Relaxed structures: Ca3InO

Hydrostatic pressure was applied to Ca3InO. The atoms and the lattice relaxed at each pressure.

Ca3InO (Pm-3m), relaxed in WC (Quantum ESPRESSO):
{"group": "Pm-3m", "cell": {"a": 4.818}, "sites": [["Ca", "3c", 0, 0.5, 0.5], ["In", "1a", 0, 0, 0], ["O", "1b", 0.5, 0.5, 0.5]]}

Ca3InO (Pm-3m), relaxed in rMS-RPBEl (VASP):
{"group": "Pm-3m", "cell": {"a": 4.951}, "sites": [["Ca", "3c", 0, 0.5, 0.5], ["In", "1a", 0, 0, 0], ["O", "1b", 0.5, 0.5, 0.5]]}

Ca3InO (Pm-3m), at 2 GPa, relaxed in r2SCAN (our DFT code):
{"group": "Pm-3m", "cell": {"a": 4.806}, "sites": [["Ca", "3c", 0, 0.5, 0.5], ["In", "1a", 0, 0, 0], ["O", "1b", 0.5, 0.5, 0.5]]}

Ca3InO (Pm-3m), at 2 GPa, relaxed in PBEsol (our DFT code):
{"group": "Pm-3m", "cell": {"a": 4.764}, "sites": [["Ca", "3c", 0, 0.5, 0.5], ["In", "1a", 0, 0, 0], ["O", "1b", 0.5, 0.5, 0.5]]}

Ca3InO (Pm-3m), at 2 GPa, relaxed in WC (Quantum ESPRESSO):
{"group": "Pm-3m", "cell": {"a": 4.762}, "sites": [["Ca", "3c", 0, 0.5, 0.5], ["In", "1a", 0, 0, 0], ["O", "1b", 0.5, 0.5, 0.5]]}

Ca3InO (Pm-3m), at 2 GPa, relaxed in LAK (VASP):
{"group": "Pm-3m", "cell": {"a": 4.856}, "sites": [["Ca", "3c", 0, 0.5, 0.5], ["In", "1a", 0, 0, 0], ["O", "1b", 0.5, 0.5, 0.5]]}

Ca3InO (Pm-3m), at 2 GPa, relaxed in rMS-RPBEl (VASP):
{"group": "Pm-3m", "cell": {"a": 4.883}, "sites": [["Ca", "3c", 0, 0.5, 0.5], ["In", "1a", 0, 0, 0], ["O", "1b", 0.5, 0.5, 0.5]]}

Ca3InO (Pm-3m), at 2 GPa, relaxed in HSE06 (our DFT code):
{"group": "Pm-3m", "cell": {"a": 4.825}, "sites": [["Ca", "3c", 0, 0.5, 0.5], ["In", "1a", 0, 0, 0], ["O", "1b", 0.5, 0.5, 0.5]]}

Ca3InO (Pm-3m), at 2 GPa, relaxed in LDA (CP2K):
{"group": "Pm-3m", "cell": {"a": 4.71}, "sites": [["Ca", "3c", 0, 0.5, 0.5], ["In", "1a", 0, 0, 0], ["O", "1b", 0.5, 0.5, 0.5]]}

Ca3InO (Pm-3m), at 4 GPa, relaxed in r2SCAN (our DFT code):
{"group": "Pm-3m", "cell": {"a": 4.758}, "sites": [["Ca", "3c", 0, 0.5, 0.5], ["In", "1a", 0, 0, 0], ["O", "1b", 0.5, 0.5, 0.5]]}

Ca3InO (Pm-3m), at 4 GPa, relaxed in PBEsol (our DFT code):
{"group": "Pm-3m", "cell": {"a": 4.716}, "sites": [["Ca", "3c", 0, 0.5, 0.5], ["In", "1a", 0, 0, 0], ["O", "1b", 0.5, 0.5, 0.5]]}

Ca3InO (Pm-3m), at 4 GPa, relaxed in WC (Quantum ESPRESSO):
{"group": "Pm-3m", "cell": {"a": 4.714}, "sites": [["Ca", "3c", 0, 0.5, 0.5], ["In", "1a", 0, 0, 0], ["O", "1b", 0.5, 0.5, 0.5]]}

Ca3InO (Pm-3m), at 4 GPa, relaxed in LAK (VASP):
{"group": "Pm-3m", "cell": {"a": 4.808}, "sites": [["Ca", "3c", 0, 0.5, 0.5], ["In", "1a", 0, 0, 0], ["O", "1b", 0.5, 0.5, 0.5]]}

Ca3InO (Pm-3m), at 4 GPa, relaxed in rMS-RPBEl (VASP):
{"group": "Pm-3m", "cell": {"a": 4.827}, "sites": [["Ca", "3c", 0, 0.5, 0.5], ["In", "1a", 0, 0, 0], ["O", "1b", 0.5, 0.5, 0.5]]}

Ca3InO (Pm-3m), at 4 GPa, relaxed in HSE06 (our DFT code):
{"group": "Pm-3m", "cell": {"a": 4.775}, "sites": [["Ca", "3c", 0, 0.5, 0.5], ["In", "1a", 0, 0, 0], ["O", "1b", 0.5, 0.5, 0.5]]}

Ca3InO (Pm-3m), at 4 GPa, relaxed in LDA (CP2K):
{"group": "Pm-3m", "cell": {"a": 4.665}, "sites": [["Ca", "3c", 0, 0.5, 0.5], ["In", "1a", 0, 0, 0], ["O", "1b", 0.5, 0.5, 0.5]]}

Ca3InO (Pm-3m), at 6 GPa, relaxed in r2SCAN (our DFT code):
{"group": "Pm-3m", "cell": {"a": 4.715}, "sites": [["Ca", "3c", 0, 0.5, 0.5], ["In", "1a", 0, 0, 0], ["O", "1b", 0.5, 0.5, 0.5]]}

Ca3InO (Pm-3m), at 6 GPa, relaxed in PBEsol (our DFT code):
{"group": "Pm-3m", "cell": {"a": 4.673}, "sites": [["Ca", "3c", 0, 0.5, 0.5], ["In", "1a", 0, 0, 0], ["O", "1b", 0.5, 0.5, 0.5]]}

Ca3InO (Pm-3m), at 6 GPa, relaxed in WC (Quantum ESPRESSO):
{"group": "Pm-3m", "cell": {"a": 4.671}, "sites": [["Ca", "3c", 0, 0.5, 0.5], ["In", "1a", 0, 0, 0], ["O", "1b", 0.5, 0.5, 0.5]]}

Ca3InO (Pm-3m), at 6 GPa, relaxed in LAK (VASP):
{"group": "Pm-3m", "cell": {"a": 4.767}, "sites": [["Ca", "3c", 0, 0.5, 0.5], ["In", "1a", 0, 0, 0], ["O", "1b", 0.5, 0.5, 0.5]]}

Ca3InO (Pm-3m), at 6 GPa, relaxed in rMS-RPBEl (VASP):
{"group": "Pm-3m", "cell": {"a": 4.78}, "sites": [["Ca", "3c", 0, 0.5, 0.5], ["In", "1a", 0, 0, 0], ["O", "1b", 0.5, 0.5, 0.5]]}

Ca3InO (Pm-3m), at 6 GPa, relaxed in HSE06 (our DFT code):
{"group": "Pm-3m", "cell": {"a": 4.73}, "sites": [["Ca", "3c", 0, 0.5, 0.5], ["In", "1a", 0, 0, 0], ["O", "1b", 0.5, 0.5, 0.5]]}

Ca3InO (Pm-3m), at 6 GPa, relaxed in LDA (CP2K):
{"group": "Pm-3m", "cell": {"a": 4.626}, "sites": [["Ca", "3c", 0, 0.5, 0.5], ["In", "1a", 0, 0, 0], ["O", "1b", 0.5, 0.5, 0.5]]}
